Relaxed structures: P63/mmc Mg(10-10) on Pmc21 AlGaN2(110) [wurtzite (10-10)]

2 cells of Mg(10-10) on 1 of AlGaN2(110), with [0001] along [001]; the film is strained by −0.1% and −2.8% in the plane and +0.9% along its normal. The learned potential PET-MAD placed the film on the substrate, for up to three pairs of terminations. DFT then relaxed up to 6 Å on each side of the interface, with the rest of the substrate held and the rest of the film rigid, and the same atoms of each slab alone.

The interface (14 Al, 14 Ga, 20 Mg and 28 N atoms), relaxed in r2SCAN+rVV10:
76
Lattice="5.0877 0 0 0 6.2776 0 0 0 44.8" pbc="T T F"
N 0.664 0.733 6.973
N 0.598 3.94 6.971
Al 2.41 0.768 7.195
Ga 2.391 3.917 7.195
Ga 0.029 2.321 7.747
N 3.162 2.312 7.847
Al 0.021 5.492 7.754
N 3.219 5.51 7.786
N 0.578 5.511 9.627
N 0.655 2.307 9.668
Al 2.534 2.336 9.688
Ga 2.524 5.49 9.687
Al 0.013 0.778 10.538
N 3.203 0.804 10.529
Ga 0.016 3.901 10.541
N 3.137 3.882 10.564
N 0.58 0.807 12.343
Ga 2.542 0.782 12.358
N 0.655 3.876 12.384
Al 2.544 3.909 12.365
N 3.199 2.38 13.248
Al 0 2.348 13.267
N 3.124 5.449 13.289
Ga 5.086 5.475 13.274
N 0.58 2.379 15.063
Ga 2.542 2.354 15.078
N 0.655 5.448 15.104
Al 2.544 5.481 15.085
N 3.124 0.744 16.009
Ga 5.086 0.769 15.994
Al 0 3.92 15.987
N 3.199 3.952 15.968
N 0.655 0.743 17.823
Al 2.544 0.775 17.805
Ga 2.542 3.926 17.798
N 0.58 3.951 17.783
N 3.124 2.316 18.728
Ga 5.086 2.341 18.714
Al 0 5.492 18.707
N 3.199 5.524 18.688
Al 2.544 2.347 20.518
N 0.586 5.519 20.506
Ga 2.544 5.498 20.512
N 0.651 2.32 20.552
N 3.2 0.818 21.388
Al 5.084 0.779 21.42
N 3.126 3.889 21.425
Ga 5.078 3.922 21.433
N 0.601 0.807 23.229
Ga 2.559 0.791 23.223
Al 2.56 3.92 23.229
N 0.667 3.901 23.285
N 3.213 2.392 24.081
Al 5.059 2.355 24.067
N 3.154 5.462 24.075
Ga 0 5.494 24.228
Mg 2.735 2.358 26.043
Mg 2.705 5.494 26.034
Mg 0.239 0.792 26.943
Mg 0.238 3.917 26.953
Mg 2.811 0.781 28.779
Mg 2.809 3.93 28.781
Mg 0.272 2.355 29.778
Mg 0.271 5.493 29.773
Mg 2.823 2.355 31.64
Mg 2.823 5.494 31.64
Mg 0.279 0.786 32.555
Mg 0.279 3.925 32.555
Mg 2.826 0.785 34.406
Mg 2.826 3.924 34.406
Mg 0.281 2.355 35.285
Mg 0.281 5.493 35.285
Mg 2.827 2.35 37.19
Mg 2.827 5.489 37.19
Mg 0.284 0.782 38.003
Mg 0.284 3.92 38.003

The slab of Pmc21 AlGaN2(110) [wurtzite (10-10)] alone (14 Al, 14 Ga and 28 N atoms), relaxed in r2SCAN+rVV10:
56
Lattice="5.0877 0 0 0 6.2776 0 0 0 30.24" pbc="T T F"
N 0.664 0.733 6.557
N 0.598 3.94 6.555
Al 2.41 0.768 6.78
Ga 2.391 3.917 6.78
Ga 0.029 2.321 7.332
Al 0.021 5.492 7.339
N 3.162 2.312 7.432
N 3.219 5.51 7.371
N 0.578 5.511 9.211
N 0.655 2.307 9.253
Al 2.534 2.336 9.273
Ga 2.524 5.49 9.272
Al 0.013 0.778 10.123
N 3.203 0.804 10.113
Ga 0.016 3.901 10.126
N 3.137 3.882 10.149
N 0.58 0.807 11.928
Ga 2.542 0.782 11.943
Al 2.544 3.909 11.95
N 0.655 3.876 11.969
N 3.199 2.38 12.833
Al 0 2.348 12.852
N 3.124 5.449 12.874
Ga 5.086 5.475 12.859
N 0.58 2.379 14.648
Ga 2.542 2.354 14.663
N 0.655 5.448 14.688
Al 2.544 5.481 14.67
N 3.124 0.744 15.593
Ga 5.086 0.769 15.579
Al 0 3.92 15.572
N 3.199 3.952 15.553
N 0.655 0.743 17.408
Al 2.544 0.775 17.39
Ga 2.542 3.926 17.383
N 0.58 3.951 17.368
N 3.124 2.316 18.313
Ga 5.086 2.341 18.299
Al 0 5.492 18.291
N 3.199 5.524 18.273
N 0.659 2.321 20.131
Al 2.555 2.344 20.122
N 0.591 5.518 20.09
Ga 2.557 5.5 20.119
N 3.2 0.818 20.99
Al 5.079 0.784 20.973
N 3.121 3.888 21.03
Ga 5.066 3.915 20.977
N 0.616 0.811 22.808
Ga 2.573 0.803 22.917
N 0.676 3.893 22.871
Al 2.567 3.908 22.91
Al 4.957 2.356 23.468
Ga 4.938 5.485 23.477
N 3.212 2.391 23.693
N 3.143 5.462 23.686

The strained slab of P63/mmc Mg(10-10) alone (20 Mg atoms), relaxed in r2SCAN+rVV10:
20
Lattice="5.0877 0 0 0 6.2776 0 0 0 25.6" pbc="T T F"
Mg 2.844 2.347 6.818
Mg 2.844 5.486 6.818
Mg 0.3 0.777 7.635
Mg 0.3 3.916 7.635
Mg 2.842 0.778 9.574
Mg 2.842 3.917 9.574
Mg 0.298 2.348 10.469
Mg 0.298 5.486 10.469
Mg 2.84 2.348 12.342
Mg 2.84 5.486 12.342
Mg 0.296 0.778 13.256
Mg 0.296 3.917 13.256
Mg 2.843 0.778 15.107
Mg 2.843 3.917 15.107
Mg 0.298 2.347 15.987
Mg 0.298 5.486 15.987
Mg 2.844 2.342 17.891
Mg 2.844 5.481 17.891
Mg 0.301 0.774 18.704
Mg 0.301 3.913 18.704
